Relaxed structures: amorphous SiO2/HfO2 with an oxide layer of 75% Mg and 25% Te

Each slab has the added oxide between SiO2 below and HfO2 above. Learned potentials melted, quenched and relaxed it. DFT then relaxed only its middle, for up to 12 steps.

A slab (Hf24Mg6O106Si24Te2), relaxed in r2SCAN:
162
Lattice="10.5 0 0 0 10.5 0 0 0 30" pbc="T T F"
O 4.485 0.013 5.445
O 4.401 7.62 5.508
O 4.502 2.638 5.992
Si 3.951 9.093 6.044
O 2.312 8.982 6.085
O 3.802 5.15 6.187
Si 5.057 1.201 6.442
O 6.688 1.162 6.607
O 2.048 3.235 6.819
Si 3.596 3.694 6.836
Si 4.222 6.594 6.788
O 0.42 6.954 7.222
Si 1.615 8.083 7.295
O 10.227 4.294 7.445
O 8.996 0.065 7.494
O 5.656 6.439 7.531
O 4.698 9.013 7.508
O 8.428 6.353 7.721
O 2.917 7.122 7.703
Si 7.608 0.792 7.923
Si 0.862 3.185 7.92
O 4.47 0.941 7.959
Si 9.959 5.845 7.961
O 0.477 1.61 8.103
O 0.916 9.347 8.095
Si 10.395 0.1 8.356
O 4.059 3.789 8.383
Si 6.963 6.134 8.423
O 6.933 4.547 8.714
Si 5.059 10.08 8.656
O 8.03 2.126 8.795
O 6.671 10.283 8.822
O 1.39 3.783 9.346
Si 7.162 3.254 9.629
O 10.398 5.989 9.587
O 6.796 7.015 9.746
O 9.988 10.417 9.883
O 5.682 2.658 10.04
Si 4.242 3.463 9.971
O 4.695 9.843 10.167
O 4.374 4.913 10.686
O 3.034 2.682 10.798
Si 1.443 3.161 10.826
O 7.982 3.684 10.949
O 2.297 6.599 10.869
Si 0.759 5.98 11
O 0.32 2.044 11.142
Mg 6.657 10.36 11.141
Si 9.999 0.602 11.341
Si 6.482 7.168 11.327
Si 3.67 6.052 11.599
O 4.791 7.307 11.559
O 1.047 4.489 11.663
O 7.162 8.513 11.8
O 8.478 0.453 11.852
Mg 4.147 9.227 11.861
O 6.918 5.836 12.099
O 10.469 6.798 12.146
O 0.584 10.28 12.264
Si 7.401 4.308 12.351
O 6.159 3.372 12.758
O 5.662 10.32 12.851
O 3.186 10.453 12.983
O 3.432 5.638 13.118
Mg 8.155 9.467 13.27
O 8.502 4.299 13.495
Te 1.427 0.943 13.569
Si 0.017 7.034 13.784
Si 4.536 0.31 13.935
O 10.084 1.348 14.07
O 4.482 1.939 14.141
O 9.272 8.002 14.131
Si 5.726 2.971 14.286
O 1.522 7.367 14.293
O 10.382 5.601 14.603
Hf 2.57 5.742 14.909
O 1.518 10.171 14.904
O 6.933 2.136 14.992
Si 9.009 4.778 14.982
O 5.404 4.339 15.061
O 2.165 3.785 15.235
O 8.05 10.029 15.202
O 4.445 10.032 15.296
Hf 8.77 1.485 15.523
O 7.975 5.872 15.636
O 9.283 3.479 15.869
O 6.325 7.743 16.053
Hf 8.263 8.28 16.104
O 3.958 6.323 16.221
Hf 5.985 5.761 16.395
Hf 1.159 9.751 16.747
Si 2.043 3.72 16.84
O 10.182 8.326 16.79
Mg 5.072 9.059 16.768
O 10.192 0.624 16.933
O 1.679 5.289 17.201
O 6.682 3.974 17.443
O 7.964 1.605 17.548
Te 6.035 1.979 17.553
O 3.393 3.193 17.588
O 0.928 2.869 17.701
O 5.928 10.493 17.79
O 1.861 8.201 17.911
O 2.388 0.34 17.985
Mg 2.986 6.576 18.006
O 8.137 8.878 18.154
O 9.08 6.092 18.369
O 6.296 6.312 18.424
O 4.35 8.33 18.51
Hf 9.838 1.711 18.633
Mg 0.296 4.874 18.684
Hf 9.993 7.881 18.837
Hf 7.659 4.759 18.969
Hf 2.6 2.187 19.153
Hf 2.774 9.325 19.435
Hf 7.177 10.268 19.382
O 6.28 1.854 19.464
O 9.358 3.503 19.479
O 3.765 5.886 19.749
O 0.533 6.471 19.818
O 9.003 0.394 19.942
O 0.78 9.256 19.933
O 1.581 3.948 20.003
Hf 5.291 7.187 19.968
O 0.812 1.513 20.06
O 3.309 0.572 20.386
O 3.943 2.998 20.475
O 6.556 4.426 20.458
O 6.508 8.896 20.569
O 9.165 8.117 20.807
O 3.57 8.322 21.059
Hf 3.088 4.777 21.301
Hf 0.304 3.045 21.428
Hf 5.743 2.851 21.505
Hf 10.261 9.97 21.628
Hf 10.458 6.561 21.745
O 6.216 6.77 21.74
O 6.465 0.9 21.847
O 1.92 6.271 21.992
Hf 2.824 1.18 22.227
O 10.013 4.604 22.273
Hf 7.686 8.223 22.308
O 9.972 1.436 22.369
O 2.071 3.108 22.399
O 4.705 4.732 22.501
O 1.538 10.235 22.53
O 7.493 3.311 22.564
O 0.451 8.146 22.778
Hf 2.543 8.304 22.782
O 8.628 9.902 22.925
O 8.749 6.645 23.014
O 4.54 1.922 23.05
Hf 8.261 1.561 23.485
Hf 5.347 6.445 23.524
O 3.66 10.036 23.482
Hf 5.579 10.487 23.464
O 6.145 8.515 23.634
Hf 8.386 4.688 23.699
O 3.593 7.176 24.026
O 6.731 5.446 24.498
O 8.984 3.032 24.604
O 6.819 0.868 24.654

A slab (Hf24Mg6O106Si24Te2), relaxed in r2SCAN:
162
Lattice="10.5 0 0 0 10.5 0 0 0 29" pbc="T T F"
O 0.985 2.749 5.418
O 1.237 5.369 5.544
O 4.037 5.784 5.615
O 2.121 0.061 5.791
O 10.129 0.573 5.792
O 2.299 7.861 5.769
O 9.185 4.072 6
Si 1.067 1.28 6.127
Si 0.334 4.105 6.115
O 6.572 4.59 6.103
Si 2.515 6.272 6.092
O 8.583 8.67 6.097
O 7.373 2.01 6.179
O 6.233 7.219 6.163
Si 5.492 5.781 6.429
Si 7.741 3.559 6.631
O 6.373 9.893 6.636
Si 1.964 9.177 6.666
Si 9.562 9.841 6.705
Si 7.108 8.425 6.796
Si 7.122 0.737 7.194
O 0.416 9.106 7.216
O 8.574 0.166 7.722
O 1.441 1.63 7.696
O 0.587 4.054 7.715
O 2.531 6.176 7.71
O 5.068 5.57 7.989
O 2.905 9.26 7.992
O 7.752 3.458 8.287
O 3.155 3.699 8.26
Si 1.657 3.068 8.432
O 7.347 8.009 8.355
O 6.284 1.317 8.451
Si 3.575 5.255 8.544
Si 7.047 2.445 9.379
Si 2.279 9.152 9.571
O 1.176 7.949 9.876
Si 7.66 8.059 9.944
O 1.435 3.174 9.991
O 1.609 0.127 10.083
O 3.527 5.598 10.09
O 6.06 3.268 10.328
O 9.022 7.226 10.32
O 3.693 8.848 10.308
O 7.969 9.589 10.343
O 8.074 1.684 10.411
O 6.215 7.667 10.667
Si 0.093 7.148 10.916
O 0.359 5.438 10.983
Si 8.341 0.331 11.272
Si 1.193 4.068 11.319
Si 4.797 8.215 11.298
Si 0.999 0.825 11.466
O 9.943 0.343 11.645
Si 3.763 5.508 11.682
Si 5.713 3.288 11.932
O 0.723 2.576 12.07
O 3.985 7.052 12.137
O 2.475 4.614 12.181
O 5.081 4.771 12.173
O 4.698 2.166 12.335
O 0.263 7.827 12.334
O 5.146 9.431 12.307
O 1.886 0.171 12.62
O 7.524 0.138 12.675
O 7.135 3.405 12.782
Mg 3.754 0.797 13.257
Si 6.285 9.825 13.439
Mg 0.584 9.353 13.474
Mg 10.458 2.636 13.902
O 6.783 8.479 14.182
O 5.387 0.295 14.347
Si 7.525 3.958 14.252
O 7.254 5.562 14.541
O 10.22 0.882 14.596
O 2.573 1.68 14.646
O 9.012 3.615 14.695
O 1.065 3.999 14.811
O 9.424 8.911 14.777
O 4.306 6.059 15.079
O 6.417 3.323 15.319
Te 2.763 3.406 15.315
O 1.588 9.305 15.329
Hf 7.923 7.366 15.42
Te 3.401 7.735 15.365
Si 9.239 10.426 15.424
O 9.739 6.529 15.674
Mg 6.158 1.349 15.782
O 7.739 0.152 15.903
Hf 5.676 5.103 16.089
O 1.949 6.824 16.11
Mg 1.435 0.715 16.188
Mg 10.076 4.678 16.189
Hf 0.283 8.133 16.39
O 10.067 10.203 16.839
O 2.022 2.718 16.879
O 6.753 6.519 16.925
O 4.722 1.43 17.031
O 4.299 8.078 16.993
O 8.558 8.143 17.369
O 4.661 4.377 17.557
O 8.635 4.654 17.75
O 0.768 4.809 17.878
O 8.119 1.601 17.992
O 1.142 8.238 18.218
Hf 8.289 10.137 18.192
O 1.321 0.997 18.299
O 6.197 9.951 18.69
Hf 4.788 0.987 18.845
Hf 1.478 3.089 18.799
Hf 8.013 6.397 18.751
Hf 4.732 8.383 18.904
Hf 8.148 3.212 19.037
Hf 1.369 6.282 19.07
O 3.455 9.932 19.177
O 6.718 4.837 19.381
Hf 1.205 9.942 19.376
Hf 4.747 4.259 19.505
O 2.711 4.701 19.479
O 9.743 9.876 19.485
O 3.329 2.339 19.585
O 6.157 2.416 19.593
O 10.075 2.794 19.618
O 9.918 6.769 19.554
O 3.145 7.298 19.629
O 6.443 7.447 19.583
O 1.244 0.714 21.227
O 4.753 0.717 21.225
O 8.254 0.717 21.22
O 1.242 5.966 21.229
O 4.751 5.971 21.225
O 8.249 5.97 21.231
O 1.247 3.238 21.427
O 4.749 3.242 21.417
O 8.248 3.244 21.418
O 1.257 8.491 21.424
O 4.756 8.494 21.415
O 8.259 8.492 21.423
Hf 2.999 2.126 21.712
Hf 6.501 2.126 21.706
Hf 9.995 2.124 21.71
Hf 3.006 7.377 21.71
Hf 6.505 7.377 21.711
Hf 10.006 7.374 21.717
Hf 1.248 4.709 22.812
Hf 4.751 4.711 22.806
Hf 8.248 4.71 22.812
Hf 1.257 9.96 22.812
Hf 4.758 9.959 22.807
Hf 8.259 9.962 22.808
O 10 0.748 23.181
O 3.002 0.75 23.18
O 6.51 0.75 23.175
O 3.002 3.561 23.237
O 6.497 3.56 23.235
O 9.994 3.557 23.239
O 2.998 6.001 23.178
O 6.497 6.002 23.184
O 10 5.999 23.189
O 3.012 8.809 23.239
O 6.505 8.81 23.236
O 10.01 8.807 23.244

A slab (Hf24Mg6O106Si24Te2), relaxed in r2SCAN:
162
Lattice="10.5 0 0 0 10.5 0 0 0 29" pbc="T T F"
O 5.09 1.649 5.435
O 3.092 10.142 5.418
O 2.459 2.173 5.451
O 7.808 2.2 5.7
O 2.63 7.328 5.725
Si 3.602 1.123 5.92
O 10.441 2.784 6.015
O 6.095 4.151 5.962
O 2.141 4.635 6.108
O 9.418 0.23 6.178
Si 6.279 2.517 6.152
O 0.182 6.115 6.17
Si 1.507 3.139 6.347
Si 3.26 8.761 6.268
Si 9.194 1.832 6.476
Si 1.749 6.162 6.501
O 4.846 8.746 6.491
O 8.343 5.433 6.607
O 9.32 8.074 6.735
O 6.265 6.781 6.907
Si 6.777 5.261 6.952
O 7.219 9.412 7.03
Si 9.443 6.507 7.106
Si 8.832 9.543 7.131
Si 6.088 8.315 7.397
O 3.617 1.126 7.551
O 2.619 8.9 7.746
O 6.202 2.205 7.751
O 1.699 2.822 7.942
O 8.988 1.961 8.101
O 1.749 6.509 8.108
O 6.53 4.688 8.452
Si 3.077 2.262 8.578
O 9.324 9.931 8.63
O 4.138 3.494 8.678
O 9.465 6.393 8.738
Si 5.746 3.326 8.829
Si 2.61 7.685 8.82
O 5.972 8.357 9.03
O 3.969 6.852 9.134
Si 9.274 0.886 9.309
O 2.939 1.454 9.915
O 0.141 1.456 9.97
Si 5.079 7.607 10.141
O 1.984 8.47 10.114
Si 9.74 5.642 10.203
O 10.205 4.044 10.25
O 6.008 3.013 10.377
O 8.364 0.606 10.651
O 8.282 5.601 10.949
Si 0.107 2.699 11.026
O 0.262 6.456 11.068
O 6.037 6.792 11.128
O 4.283 8.603 11.174
Si 2.776 1.619 11.485
Si 2.735 8.995 11.46
O 1.543 2.631 11.777
O 2.666 0.061 11.93
Si 5.511 2.945 11.911
Si 7.49 6.668 11.86
Mg 10.367 8.035 11.962
Si 9.102 0.625 12.121
O 4.033 2.333 12.125
O 9.578 2.212 12.229
O 8.316 8.018 12.188
O 10.33 10.045 12.29
O 6.496 1.916 12.62
O 5.485 4.354 12.719
O 1.905 8.284 12.675
O 8.197 0.268 13.432
O 7.295 6.076 13.384
Si 6.293 4.931 14.012
Mg 8.379 8.894 14.015
O 10.298 8.131 14.213
Te 1.174 9.6 14.151
Te 9.809 4.594 14.344
Hf 7.145 1.701 14.444
O 7.272 3.725 14.578
O 0.915 5.511 14.777
O 10.342 3.029 15.142
O 5.447 5.605 15.172
O 10.267 10.398 15.234
O 5.681 0.7 15.332
O 7.084 8.839 15.618
O 1.826 8.503 15.744
O 9.141 5.555 15.864
Hf 0.336 7.022 15.951
Mg 5.827 7.217 16.024
O 8.36 1.477 16.066
O 2.098 1.67 16.241
Si 5.919 9.874 16.2
Hf 0.13 1.464 16.328
O 4.635 8.876 16.365
O 9.55 7.58 17.453
Mg 8.123 5.253 17.634
O 1.504 6.787 17.634
Hf 2.845 8.749 17.626
O 6.85 6.919 17.744
O 6.548 10.331 17.684
O 7.129 3.518 17.84
O 1.227 10.414 17.752
Hf 7.92 1.667 17.964
Hf 2.727 1.577 18.108
O 9.842 2.379 18.141
O 2.016 3.572 18.154
Hf 8.022 8.692 18.27
O 9.062 10.46 18.307
Mg 2.831 5.436 18.368
O 3.941 7.329 18.463
O 3.692 10.249 18.564
O 4.558 2.114 18.7
O 9.695 5.157 18.887
O 4.538 4.984 19.091
Hf 0.471 3.614 19.339
Hf 0.182 6.904 19.291
Mg 5.423 0.185 19.435
Hf 5.8 3.505 19.372
Hf 5.619 6.743 19.39
Hf 0.22 10.184 19.437
O 1.534 8.616 19.684
O 1.405 1.587 19.808
O 6.936 1.655 19.832
O 9.417 8.49 19.771
O 6.65 8.603 19.793
O 6.934 5.233 19.915
O 1.544 5.358 19.915
O 0.374 3.428 21.488
O 5.624 3.422 21.501
O 0.377 6.929 21.489
O 5.626 6.918 21.501
O 0.379 10.432 21.487
O 5.629 10.427 21.499
O 2.904 3.431 21.685
O 8.151 3.422 21.701
O 2.906 6.929 21.685
O 8.154 6.924 21.696
O 2.908 10.427 21.683
O 8.157 10.425 21.693
Hf 1.791 1.678 21.967
Hf 7.04 1.672 21.988
Hf 1.79 5.179 21.969
Hf 7.04 5.173 21.987
Hf 1.791 8.679 21.969
Hf 7.043 8.674 21.983
Hf 4.373 3.426 23.082
Hf 9.632 3.423 23.08
Hf 4.373 6.925 23.082
Hf 9.63 6.925 23.079
Hf 4.374 10.425 23.08
Hf 9.632 10.426 23.078
O 0.427 1.678 23.445
O 0.426 5.176 23.446
O 0.425 8.681 23.444
O 3.228 1.678 23.496
O 5.67 1.672 23.46
O 8.484 1.672 23.513
O 3.227 5.179 23.501
O 5.671 5.171 23.46
O 8.486 5.176 23.509
O 3.227 8.677 23.504
O 5.669 8.675 23.45
O 8.484 8.677 23.509

A slab (Hf24Mg6O106Si24Te2), relaxed in r2SCAN:
162
Lattice="10.5 0 0 0 10.5 0 0 0 28" pbc="T T F"
O 4.387 8.602 5.007
O 2.157 7.042 5.147
O 7.006 9.18 5.172
O 1.742 9.541 5.225
O 4.971 0.527 5.417
O 9.665 8.575 5.435
Si 2.89 8.423 5.583
Si 5.517 9.542 5.724
O 10.315 5.756 5.827
O 5.868 2.868 5.862
O 2.182 4.626 5.887
O 7.888 6.806 5.931
O 10.125 0.453 5.955
O 8.047 4.34 6.031
Si 8.16 8.385 6.006
Si 0.329 9.527 6.045
Si 1.388 6 6.124
O 3.144 2.26 6.17
Si 4.702 1.822 6.328
O 0.4 2.81 6.345
Si 8.85 5.644 6.495
Si 1.938 3.24 6.65
Si 7.188 3.207 6.753
Si 9.874 1.693 6.927
O 8.286 2.009 6.909
O 3.113 8.473 7.2
O 5.635 9.435 7.337
O 8.072 8.752 7.6
O 0.643 9.047 7.582
O 1.496 6.551 7.656
O 4.987 1.571 7.921
O 8.966 5.626 8.119
Si 1.843 8.073 8.124
O 1.97 3.516 8.234
O 6.578 3.609 8.223
O 10.328 1.296 8.411
Si 6.776 9.222 8.464
Si 5.455 2.712 8.966
O 6.368 7.912 9.382
Si 9.402 6.28 9.545
O 9.886 7.834 9.545
O 7.023 10.459 9.458
O 4.107 3.312 9.6
Si 2.512 3.086 9.689
O 2.257 8.21 9.652
Si 0.329 1.208 9.927
O 1.994 1.519 10.002
O 0.125 5.443 10.16
O 6.225 2.244 10.312
O 0.164 10.213 10.43
O 8.138 6.251 10.569
Si 6.579 6.835 10.594
O 5.697 5.546 10.744
Si 6.587 0.717 10.843
O 9.96 2.233 10.8
Si 10.108 8.773 10.867
O 1.94 3.845 10.953
Si 2.266 7.862 11.257
Si 1.162 5.186 11.39
O 5.251 0.149 11.515
O 2.387 6.268 11.49
Mg 6.157 3.868 11.582
O 8.732 8.866 11.647
Mg 3.2 0.335 11.788
O 7.865 0.95 11.786
O 0.76 8.152 11.797
O 3.352 8.801 11.947
O 6.458 7.766 12.006
Si 8.937 2.152 12.096
O 8.069 3.526 12.156
O 4.596 3.395 12.625
O 0.274 5.054 12.719
Si 7.879 8.169 12.839
Mg 5.127 9.099 12.781
Mg 8.816 5.098 13.006
O 2.031 0.76 13.222
O 9.92 1.83 13.35
O 8.497 6.897 13.522
O 7.413 9.318 13.862
Si 0.591 0.81 14.018
O 2.438 4.474 14.231
O 10.478 9.87 14.227
Te 4.265 4.03 14.313
O 4.713 10.062 14.437
O 6.924 1.981 14.59
O 9.176 4.252 14.81
Hf 0.586 5.016 14.859
Mg 3.106 0.581 15.125
O 4.152 2.371 15.166
Hf 6.47 0.091 15.264
O 0.766 6.976 15.277
O 1.164 1.539 15.412
Mg 9.056 9.255 15.38
Te 2.519 7.727 15.463
Hf 8.203 2.771 15.814
O 8.624 0.731 15.997
O 2.443 9.376 16.349
O 7.093 9.104 16.517
O 0.752 4.358 16.647
O 6.585 3.703 16.782
O 2.988 6.706 16.903
O 5.813 0.746 17.08
O 9.916 9.07 17.122
Hf 1.539 2.437 17.244
Hf 4.852 2.493 17.25
O 3.206 3.798 17.204
O 3.256 1.169 17.365
O 9.787 2.544 17.355
Hf 9.562 0.493 17.859
O 8.69 5.973 17.983
O 1.038 0.784 18.38
Hf 6.579 9.708 18.381
Hf 9.968 4.444 18.474
Hf 2.831 5.318 18.474
Hf 9.926 7.625 18.468
Hf 2.688 9.937 18.474
Hf 6.553 4.88 18.555
O 4.802 5.819 18.579
O 0.825 6.08 18.627
O 7.899 0.653 18.746
O 4.598 9.185 18.822
O 5.134 3.281 18.997
O 1.318 3.535 19.008
O 8.141 8.447 19.048
O 1.273 8.626 19.003
O 8.163 3.668 19.063
O 2.958 4.727 20.627
O 6.46 4.724 20.627
O 9.957 4.726 20.626
O 2.965 9.972 20.622
O 6.459 9.976 20.625
O 9.966 9.977 20.622
O 2.961 2.199 20.813
O 6.456 2.198 20.817
O 9.958 2.201 20.82
O 2.959 7.447 20.823
O 6.463 7.446 20.814
O 9.955 7.45 20.821
Hf 1.209 3.316 21.106
Hf 4.708 3.318 21.108
Hf 8.207 3.316 21.108
Hf 1.208 8.563 21.105
Hf 4.712 8.564 21.107
Hf 8.208 8.566 21.105
Hf 2.961 0.728 22.204
Hf 6.458 0.73 22.208
Hf 9.96 0.728 22.206
Hf 2.956 5.978 22.213
Hf 6.459 5.98 22.21
Hf 9.954 5.978 22.211
O 1.213 1.874 22.629
O 4.706 1.879 22.636
O 8.207 1.879 22.635
O 1.206 4.682 22.582
O 4.705 4.686 22.583
O 8.206 4.686 22.581
O 1.202 7.125 22.635
O 4.711 7.127 22.634
O 8.205 7.13 22.641
O 1.213 9.932 22.577
O 4.712 9.935 22.579
O 8.213 9.939 22.574

A slab (Hf24Mg6O106Si24Te2), relaxed in r2SCAN:
162
Lattice="10.5 0 0 0 10.5 0 0 0 28" pbc="T T F"
O 1.002 2.716 5.031
O 2.104 0.169 5.093
O 9.487 4.816 5.148
O 2.278 7.878 5.052
O 1.642 5.239 5.159
O 3.65 2.209 5.296
O 10.461 9.365 5.355
Si 2.14 1.703 5.645
Si 0.465 4.179 5.573
Si 1.547 9.244 5.634
O 4.192 6.049 5.738
O 9.032 7.354 5.738
O 7.857 9.764 5.701
O 6.905 5.936 5.796
Si 2.596 6.413 5.757
O 5.622 3.816 5.895
Si 8.516 5.862 6.009
O 6.033 1.217 6.067
Si 4.952 2.414 6.243
Si 9.152 8.893 6.167
Si 5.515 5.344 6.41
Si 6.982 0.121 6.77
O 0.287 3.91 7.163
O 1.738 9.137 7.238
O 2.01 1.713 7.281
O 2.138 6.531 7.312
O 8.753 5.523 7.573
O 6.092 9.52 7.599
O 8.085 0.843 7.753
O 4.447 2.524 7.794
O 9.304 9.105 7.802
O 5.449 5.414 8.046
Si 2.284 7.912 8.135
O 3.814 0.083 8.161
Si 3.244 1.565 8.324
Si 9.769 4.477 8.263
O 3.886 8.082 8.383
Si 4.805 9.402 8.57
O 8.994 3.125 8.747
Si 8.094 1.83 9.058
Si 9.104 9.687 9.329
O 6.649 2.155 9.592
O 0.015 5.008 9.578
Si 6.066 5.636 9.577
O 1.708 7.527 9.583
O 8.993 0.735 9.909
O 3.194 2.015 9.88
O 7.848 8.88 9.93
O 7.452 5.049 10.03
O 5.926 7.183 10.088
O 10.411 9.216 10.149
O 5.285 9.645 10.082
Si 6.437 8.628 10.613
Mg 5.202 2.724 10.683
O 5.014 4.877 10.696
O 1.474 3.441 11.121
Si 0.341 4.628 11.118
O 1.269 0.715 11.17
Si 2.206 2.016 11.201
Si 1.86 7.213 11.158
O 3.299 6.613 11.528
Si 0.582 9.771 11.49
Mg 7.763 4.176 11.705
O 0.836 6.07 11.696
O 1.664 8.635 11.922
O 9.662 4.061 12.059
Si 4.495 5.711 12.08
O 6.547 2.578 12.204
O 6.472 8.957 12.186
O 3.292 1.91 12.391
O 10 9.886 12.684
O 5.395 6.756 12.956
O 4.341 4.482 13.094
O 7.3 4.927 13.51
Si 6.07 8.131 13.536
Te 6.752 1.408 13.635
O 8.682 1.48 13.657
Mg 10.176 3.19 13.812
Si 9.876 0.318 13.997
O 0.639 1.312 14.053
O 7.569 7.706 14.089
O 1.503 3.711 14.165
Hf 2.598 2.033 14.284
O 5.232 9.015 14.562
Te 8.242 6.024 14.709
Hf 5.384 4.472 14.849
O 6.434 2.652 14.948
O 3.206 0.446 15.308
O 9.503 10.007 15.31
O 3.805 3.2 15.444
O 9.297 3.81 15.416
Mg 2.354 4.814 15.427
O 4.021 5.846 15.494
O 6.783 5.831 15.846
Hf 4.393 9.786 16.367
O 3.463 8.053 16.931
O 5.527 0.879 17.038
O 1.025 4.776 16.956
O 0.8 8.111 17.031
O 5.95 8.287 17.05
O 0.264 1.251 17.179
Mg 4.593 2.639 17.231
Hf 9.827 3.274 17.208
O 5.482 4.407 17.172
Hf 4.848 6.553 17.183
Hf 9.945 9.637 17.237
O 8.828 7.857 17.524
Mg 10.173 6.434 17.575
O 8.06 2.586 17.9
O 8.888 4.973 17.964
O 3.006 10.194 18.083
O 2.952 2.808 18.239
O 8.285 10.179 18.253
Hf 7.041 4.418 18.513
O 3.367 6.149 18.537
Hf 2.128 8.18 18.465
Hf 6.836 1.052 18.561
Hf 1.734 1.183 18.57
Hf 7.191 8.322 18.559
Hf 2.044 4.622 18.693
O 6.256 6.376 18.9
O 0.641 9.813 19.038
O 5.832 2.802 19.123
O 0.552 3.03 19.092
O 0.828 6.394 19.13
O 5.902 9.827 19.181
O 1.858 1.121 20.724
O 7.105 1.117 20.712
O 1.861 4.619 20.73
O 7.108 4.624 20.714
O 1.858 8.114 20.723
O 7.106 8.116 20.718
O 4.578 1.11 20.912
O 9.834 1.12 20.913
O 4.583 4.613 20.921
O 9.835 4.616 20.918
O 4.582 8.11 20.918
O 9.833 8.118 20.912
Hf 0.451 2.868 21.212
Hf 5.694 2.862 21.195
Hf 0.452 6.367 21.208
Hf 5.7 6.363 21.206
Hf 0.449 9.867 21.203
Hf 5.696 9.863 21.201
Hf 3.114 1.109 22.308
Hf 8.361 1.117 22.297
Hf 3.117 4.61 22.313
Hf 8.361 4.616 22.3
Hf 3.114 8.109 22.309
Hf 8.364 8.117 22.3
O 1.822 2.862 22.687
O 4.266 2.857 22.731
O 7.069 2.869 22.663
O 9.509 2.865 22.733
O 1.822 6.369 22.685
O 4.265 6.359 22.736
O 7.071 6.368 22.679
O 9.511 6.369 22.727
O 1.822 9.866 22.675
O 4.265 9.859 22.733
O 7.07 9.873 22.669
O 9.511 9.867 22.726

A slab (Hf24Mg6O106Si24Te2), relaxed in r2SCAN:
162
Lattice="10.5 0 0 0 10.5 0 0 0 29" pbc="T T F"
O 3.56 4.599 5.401
O 1.228 3.155 5.604
O 5.62 2.829 5.728
O 6.222 5.467 5.655
O 1.014 5.761 5.754
O 0.452 0.403 5.999
Si 5.069 4.354 6.048
O 6.392 0.08 6.112
Si 2.032 4.522 6.053
O 8.871 6.285 6.069
O 6.923 8.059 6.177
O 0.21 8.219 6.259
Si 7.275 6.494 6.41
Si 0.953 1.858 6.565
Si 10.4 6.647 6.555
Si 6.131 1.59 6.679
Si 10.399 9.663 6.931
Si 7.186 9.444 6.991
O 8.786 9.761 7.102
O 2.431 1.623 7.175
O 7.603 1.926 7.239
O 10.278 2.245 7.619
O 4.848 4.446 7.655
O 2.263 4.556 7.665
O 5.017 1.381 7.833
O 8.531 4.134 7.995
O 7.056 6.276 8.002
Si 8.781 2.547 8.126
O 0.083 6.417 8.165
Si 3.51 1.493 8.367
O 0.661 9.747 8.377
O 6.623 9.384 8.526
Si 3.548 4.322 8.624
Si 7.683 5.137 8.933
O 3.064 0.186 9.176
O 3.448 2.837 9.271
Si 1.467 0.005 9.592
O 8.675 2.161 9.624
Si 10.431 5.64 9.623
O 6.575 4.271 9.719
O 0.965 1.517 9.935
O 3.375 5.318 9.915
O 8.836 5.756 9.946
O 0.327 4.09 10.123
Si 6.812 9.44 10.161
O 1.049 6.615 10.329
O 7.738 0.164 10.686
Si 2.59 6.507 10.724
O 3.496 7.816 10.707
O 5.328 9.73 10.737
O 7.256 7.996 10.831
O 1.308 9.631 10.926
Si 0.503 2.66 11.007
Si 8.268 1.657 11.082
Si 6.27 3.988 11.313
O 7.254 2.731 11.735
O 4.84 3.527 11.726
Si 4.394 8.812 11.661
O 9.711 1.967 11.819
O 6.53 5.514 11.861
Mg 3.126 4.036 11.974
Si 6.771 7.082 12.122
O 1.594 2.945 12.169
O 2.481 5.917 12.284
Si 1.774 9.713 12.495
O 3.425 9.805 12.48
O 5.367 7.849 12.583
O 10.334 6.239 12.792
O 1.562 8.226 13.09
O 1.036 0.348 13.307
Si 1.315 6.664 13.279
O 8.22 10.275 13.256
O 7.776 7.028 13.383
Si 9.209 6.53 13.988
Mg 9.7 0.778 14.147
Mg 1.689 2.099 14.071
Te 6.715 0.191 14.235
O 7.668 1.767 14.722
O 1.628 6.272 14.803
O 9.727 7.816 14.776
O 9.28 5.173 14.867
O 0.01 2.424 15.096
O 5.219 2.833 15.101
O 2.255 3.742 15.326
O 2.643 1.102 15.548
Mg 3.198 7.023 15.711
O 4.093 8.786 15.715
O 7.015 9.593 15.748
Hf 0.436 4.631 15.938
O 4.866 6.041 15.899
O 10.054 10.335 15.945
Te 6.855 3.257 15.966
Mg 5.859 7.917 15.951
Hf 3.66 2.773 16.434
Hf 10.479 8.375 16.507
Hf 0.488 1.464 16.848
Hf 3.421 10.18 16.925
O 0.027 6.346 17.125
O 4.781 1.136 17.201
O 7.317 1.924 17.223
Mg 8.279 10.352 17.408
O 0.21 3.444 17.514
O 5.613 3.784 17.519
O 1.686 9.088 17.481
O 2.964 6.718 17.639
Hf 4.729 5.72 17.826
O 6.086 7.269 17.769
O 9.086 8.469 17.829
O 2.291 1.542 17.899
O 3.215 4.1 18.049
O 9.599 1.164 18.177
O 4.04 9.351 18.739
Hf 6.032 1.559 18.837
O 6.717 10.183 18.765
O 8.94 4.84 18.959
Hf 9.435 6.726 19.005
Hf 2.58 7.95 19.149
Hf 9.416 2.943 19.293
Hf 2.554 2.838 19.416
Hf 6.006 8.415 19.388
O 4.27 1.938 19.834
O 4.34 6.991 19.792
O 0.768 7.153 19.785
O 7.672 2.119 19.86
O 0.72 2.304 19.943
O 7.679 7.318 19.875
O 2.486 3.244 21.504
O 5.989 3.248 21.501
O 9.48 3.251 21.505
O 2.502 8.493 21.497
O 5.995 8.497 21.497
O 9.488 8.498 21.504
O 2.491 0.718 21.693
O 5.995 0.721 21.692
O 9.493 0.721 21.696
O 2.494 5.966 21.697
O 5.995 5.969 21.7
O 9.494 5.972 21.707
Hf 0.742 1.834 21.986
Hf 4.243 1.835 21.982
Hf 7.742 1.84 21.984
Hf 0.747 7.082 21.987
Hf 4.246 7.085 21.983
Hf 7.743 7.088 21.989
Hf 2.492 4.498 23.09
Hf 5.991 4.498 23.089
Hf 9.49 4.499 23.094
Hf 2.497 9.746 23.082
Hf 5.995 9.749 23.082
Hf 9.494 9.751 23.087
O 0.744 0.393 23.513
O 4.244 0.397 23.507
O 7.746 0.4 23.51
O 0.736 3.202 23.46
O 4.241 3.204 23.456
O 7.735 3.206 23.462
O 0.746 5.644 23.519
O 4.24 5.648 23.515
O 7.741 5.649 23.519
O 0.751 8.453 23.454
O 4.25 8.455 23.455
O 7.74 8.457 23.461
